Relaxed structures: La2AgAl7

In La2AgAl7, one Al atom in 28 (site 4 of 5) was replaced by Zn, Ga or Pb. All runs used one cell of 40 atoms, in which the atoms and the lattice relaxed.

La2AgAl7 (P4mm), relaxed in HSE06:
{"group": "P4mm", "cell": {"a": 4.354, "c": 11.133}, "sites": [["Ag", "1a", 0, 0, 0.3779], ["Al", "1a", 0, 0, 0.6059], ["Al", "1b", 0.5, 0.5, 0.1104], ["Al", "1b", 0.5, 0.5, 0.8816], ["Al", "2c", 0, 0.5, 0.2486], ["Al", "2c", 0, 0.5, 0.7463], ["La", "1a", 0, 0, 0.9968], ["La", "1b", 0.5, 0.5, 0.5053]]}

Zn substituting for Al (site 4 of 5) in La2AgAl7 (P4mm), 1 in 28, relaxed in r2SCAN:
{"group": "Imm2", "cell": {"a": 8.698, "b": 8.704, "c": 22.248}, "sites": [["Ag", "4d", 0, 0.2497, 0.1894], ["Ag", "4d", 0, 0.2502, 0.6888], ["Al", "2a", 0, 0, 0.1243], ["Al", "2a", 0, 0, 0.3724], ["Al", "2a", 0, 0, 0.6246], ["Al", "2a", 0, 0, 0.874], ["Al", "2b", 0, 0.5, 0.125], ["Al", "2b", 0, 0.5, 0.6243], ["Al", "2b", 0, 0.5, 0.873], ["Al", "4c", 0.2437, 0.5, 0.4393], ["Al", "4c", 0.2496, 0.5, 0.0555], ["Al", "4c", 0.2498, 0, 0.4407], ["Al", "4c", 0.25, 0.5, 0.5544], ["Al", "4d", 0, 0.2497, 0.8029], ["Al", "4d", 0, 0.2545, 0.304], ["Al", "8e", 0.2493, 0.2509, 0.8731], ["Al", "8e", 0.2497, 0.2493, 0.1245], ["La", "4c", 0.2489, 0, 0.253], ["La", "4c", 0.2497, 0, 0.7531], ["La", "4d", 0, 0.2491, 0.9981], ["La", "4d", 0, 0.2491, 0.4983], ["Zn", "2b", 0, 0.5, 0.3725]]}

Zn substituting for Al (site 4 of 5) in La2AgAl7 (P4mm), 1 in 28, relaxed in PBEsol:
{"group": "Imm2", "cell": {"a": 8.628, "b": 8.634, "c": 22.11}, "sites": [["Ag", "4d", 0, 0.2495, 0.1895], ["Ag", "4d", 0, 0.2503, 0.6888], ["Al", "2a", 0, 0, 0.1248], ["Al", "2a", 0, 0, 0.3721], ["Al", "2a", 0, 0, 0.6251], ["Al", "2a", 0, 0, 0.8739], ["Al", "2b", 0, 0.5, 0.1256], ["Al", "2b", 0, 0.5, 0.6248], ["Al", "2b", 0, 0.5, 0.8727], ["Al", "4c", 0.2428, 0.5, 0.4396], ["Al", "4c", 0.2494, 0.5, 0.0554], ["Al", "4c", 0.2498, 0, 0.4411], ["Al", "4c", 0.25, 0, 0.0542], ["Al", "4d", 0, 0.2496, 0.8019], ["Al", "4d", 0, 0.2552, 0.3031], ["Al", "8e", 0.2495, 0.2508, 0.8728], ["Al", "8e", 0.2496, 0.2492, 0.125], ["La", "4c", 0.2489, 0, 0.2528], ["La", "4c", 0.2494, 0, 0.7528], ["La", "4d", 0, 0.249, 0.4987], ["La", "4d", 0, 0.2491, 0.9983], ["Zn", "2b", 0, 0.5, 0.3721]]}

Zn substituting for Al (site 4 of 5) in La2AgAl7 (P4mm), 1 in 28, relaxed in HSE06:
{"group": "Imm2", "cell": {"a": 8.688, "b": 8.691, "c": 22.302}, "sites": [["Ag", "4d", 0, 0.2497, 0.1894], ["Ag", "4d", 0, 0.2503, 0.6891], ["Al", "2a", 0, 0, 0.1241], ["Al", "2a", 0, 0, 0.3725], ["Al", "2a", 0, 0, 0.6244], ["Al", "2a", 0, 0, 0.8741], ["Al", "2b", 0, 0.5, 0.1246], ["Al", "2b", 0, 0.5, 0.6241], ["Al", "2b", 0, 0.5, 0.8732], ["Al", "4c", 0.2449, 0.5, 0.44], ["Al", "4c", 0.2497, 0.5, 0.055], ["Al", "4c", 0.2498, 0, 0.4409], ["Al", "4c", 0.25, 0, 0.0543], ["Al", "4d", 0, 0.2497, 0.8029], ["Al", "4d", 0, 0.2537, 0.3035], ["Al", "8e", 0.2499, 0.2495, 0.1242], ["Al", "8e", 0.25, 0.2503, 0.8732], ["La", "4c", 0.2492, 0, 0.2531], ["La", "4c", 0.2495, 0, 0.7531], ["La", "4d", 0, 0.2492, 0.4983], ["La", "4d", 0, 0.2493, 0.9981], ["Zn", "2b", 0, 0.5, 0.3728]]}

Ga substituting for Al (site 4 of 5) in La2AgAl7 (P4mm), 1 in 28, relaxed in r2SCAN:
{"group": "Imm2", "cell": {"a": 8.727, "b": 8.729, "c": 22.164}, "sites": [["Ag", "4d", 0, 0.25, 0.6882], ["Ag", "4d", 0, 0.2501, 0.1895], ["Al", "2a", 0, 0, 0.1252], ["Al", "2a", 0, 0, 0.6242], ["Al", "2a", 0, 0, 0.8728], ["Al", "2b", 0, 0.5, 0.1245], ["Al", "2b", 0, 0.5, 0.3736], ["Al", "2b", 0, 0.5, 0.6246], ["Al", "2b", 0, 0.5, 0.8727], ["Al", "4c", 0.2484, 0, 0.439], ["Al", "4c", 0.2494, 0, 0.9411], ["Al", "4c", 0.2495, 0, 0.056], ["Al", "4c", 0.2498, 0, 0.5547], ["Al", "4d", 0, 0.2495, 0.3043], ["Al", "4d", 0, 0.2497, 0.8023], ["Al", "8e", 0.2465, 0.2468, 0.873], ["Al", "8e", 0.2495, 0.2507, 0.1246], ["Ga", "2a", 0, 0, 0.373], ["La", "4c", 0.2493, 0.5, 0.2525], ["La", "4c", 0.2497, 0, 0.253], ["La", "4d", 0, 0.2506, 0.9983], ["La", "4d", 0, 0.2506, 0.4983]]}

Ga substituting for Al (site 4 of 5) in La2AgAl7 (P4mm), 1 in 28, relaxed in PBEsol:
{"group": "Imm2", "cell": {"a": 8.652, "b": 8.655, "c": 22.05}, "sites": [["Ag", "4d", 0, 0.2498, 0.1895], ["Ag", "4d", 0, 0.25, 0.6883], ["Al", "2a", 0, 0, 0.125], ["Al", "2a", 0, 0, 0.3733], ["Al", "2a", 0, 0, 0.625], ["Al", "2a", 0, 0, 0.8725], ["Al", "2b", 0, 0.5, 0.1257], ["Al", "2b", 0, 0.5, 0.6247], ["Al", "2b", 0, 0.5, 0.8726], ["Al", "4c", 0.2481, 0.5, 0.4396], ["Al", "4c", 0.2494, 0.5, 0.9415], ["Al", "4c", 0.2495, 0.5, 0.0559], ["Al", "4c", 0.2499, 0.5, 0.5547], ["Al", "4d", 0, 0.2502, 0.8014], ["Al", "4d", 0, 0.2506, 0.3033], ["Al", "8e", 0.247, 0.2528, 0.8727], ["Al", "8e", 0.2495, 0.2493, 0.1251], ["Ga", "2b", 0, 0.5, 0.3726], ["La", "4c", 0.2494, 0, 0.2524], ["La", "4c", 0.2497, 0.5, 0.2528], ["La", "4d", 0, 0.2494, 0.9985], ["La", "4d", 0, 0.2494, 0.4985]]}

Ga substituting for Al (site 4 of 5) in La2AgAl7 (P4mm), 1 in 28, relaxed in HSE06:
{"group": "Imm2", "cell": {"a": 8.714, "b": 8.715, "c": 22.213}, "sites": [["Ag", "4d", 0, 0.25, 0.6886], ["Ag", "4d", 0, 0.2501, 0.1895], ["Al", "2a", 0, 0, 0.1249], ["Al", "2a", 0, 0, 0.624], ["Al", "2a", 0, 0, 0.873], ["Al", "2b", 0, 0.5, 0.1243], ["Al", "2b", 0, 0.5, 0.3737], ["Al", "2b", 0, 0.5, 0.6243], ["Al", "2b", 0, 0.5, 0.8728], ["Al", "4c", 0.249, 0, 0.4396], ["Al", "4c", 0.2494, 0, 0.9412], ["Al", "4c", 0.2496, 0, 0.0556], ["Al", "4c", 0.2498, 0, 0.5546], ["Al", "4d", 0, 0.2497, 0.8024], ["Al", "4d", 0, 0.2499, 0.304], ["Al", "8e", 0.2471, 0.2474, 0.8731], ["Al", "8e", 0.2497, 0.2506, 0.1243], ["Ga", "2a", 0, 0, 0.3732], ["La", "4c", 0.2495, 0.5, 0.2526], ["La", "4c", 0.2497, 0, 0.253], ["La", "4d", 0, 0.2505, 0.9984], ["La", "4d", 0, 0.2505, 0.4983]]}

Pb substituting for Al (site 4 of 5) in La2AgAl7 (P4mm), 1 in 28, relaxed in r2SCAN:
{"group": "Imm2", "cell": {"a": 8.787, "b": 8.814, "c": 22.159}, "sites": [["Ag", "4c", 0.2496, 0, 0.0614], ["Ag", "4c", 0.2496, 0, 0.5632], ["Al", "2a", 0, 0, 0.1245], ["Al", "2a", 0, 0, 0.3773], ["Al", "2a", 0, 0, 0.6263], ["Al", "2b", 0, 0.5, 0.1256], ["Al", "2b", 0, 0.5, 0.3742], ["Al", "2b", 0, 0.5, 0.6248], ["Al", "2b", 0, 0.5, 0.8812], ["Al", "4c", 0.2373, 0.5, 0.4476], ["Al", "4c", 0.248, 0, 0.4494], ["Al", "4d", 0, 0.2483, 0.3083], ["Al", "4d", 0, 0.2492, 0.1932], ["Al", "4d", 0, 0.2508, 0.6941], ["Al", "4d", 0, 0.2671, 0.8089], ["Al", "8e", 0.2436, 0.2411, 0.3774], ["Al", "8e", 0.2496, 0.2508, 0.6251], ["La", "4c", 0.2471, 0.5, 0.2491], ["La", "4c", 0.2483, 0, 0.2499], ["La", "4d", 0, 0.2492, 0.4986], ["La", "4d", 0, 0.2516, 0.9991], ["Pb", "2a", 0, 0, 0.8751]]}

Pb substituting for Al (site 4 of 5) in La2AgAl7 (P4mm), 1 in 28, relaxed in PBEsol:
{"group": "Imm2", "cell": {"a": 8.704, "b": 8.727, "c": 22.082}, "sites": [["Ag", "4c", 0.2494, 0.5, 0.5614], ["Ag", "4c", 0.2498, 0.5, 0.0631], ["Al", "2a", 0, 0, 0.1242], ["Al", "2a", 0, 0, 0.3819], ["Al", "2a", 0, 0, 0.6251], ["Al", "2a", 0, 0, 0.8743], ["Al", "2b", 0, 0.5, 0.1256], ["Al", "2b", 0, 0.5, 0.6242], ["Al", "2b", 0, 0.5, 0.8775], ["Al", "4c", 0.237, 0, 0.9487], ["Al", "4c", 0.2478, 0.5, 0.9504], ["Al", "4d", 0, 0.2319, 0.3083], ["Al", "4d", 0, 0.2494, 0.1941], ["Al", "4d", 0, 0.2505, 0.6933], ["Al", "4d", 0, 0.2518, 0.8077], ["Al", "8e", 0.2439, 0.2584, 0.8777], ["Al", "8e", 0.2496, 0.2492, 0.1246], ["La", "4c", 0.2478, 0, 0.7493], ["La", "4c", 0.2481, 0.5, 0.7498], ["La", "4d", 0, 0.2488, 0.499], ["La", "4d", 0, 0.2511, 0.9987], ["Pb", "2b", 0, 0.5, 0.3752]]}

Pb substituting for Al (site 4 of 5) in La2AgAl7 (P4mm), 1 in 28, relaxed in HSE06:
{"group": "Imm2", "cell": {"a": 8.767, "b": 8.803, "c": 22.207}, "sites": [["Ag", "4c", 0.2494, 0, 0.0613], ["Ag", "4c", 0.2496, 0, 0.5629], ["Al", "2a", 0, 0, 0.1249], ["Al", "2a", 0, 0, 0.3771], ["Al", "2a", 0, 0, 0.6265], ["Al", "2b", 0, 0.5, 0.1258], ["Al", "2b", 0, 0.5, 0.374], ["Al", "2b", 0, 0.5, 0.625], ["Al", "2b", 0, 0.5, 0.881], ["Al", "4c", 0.2373, 0.5, 0.4477], ["Al", "4c", 0.2479, 0, 0.4494], ["Al", "4d", 0, 0.2482, 0.308], ["Al", "4d", 0, 0.2493, 0.1935], ["Al", "4d", 0, 0.2508, 0.6943], ["Al", "4d", 0, 0.2673, 0.8086], ["Al", "8e", 0.2438, 0.2415, 0.3773], ["Al", "8e", 0.2497, 0.2508, 0.6253], ["La", "4c", 0.2472, 0.5, 0.2492], ["La", "4c", 0.2482, 0, 0.25], ["La", "4d", 0, 0.2491, 0.4985], ["La", "4d", 0, 0.2515, 0.999], ["Pb", "2a", 0, 0, 0.8749]]}
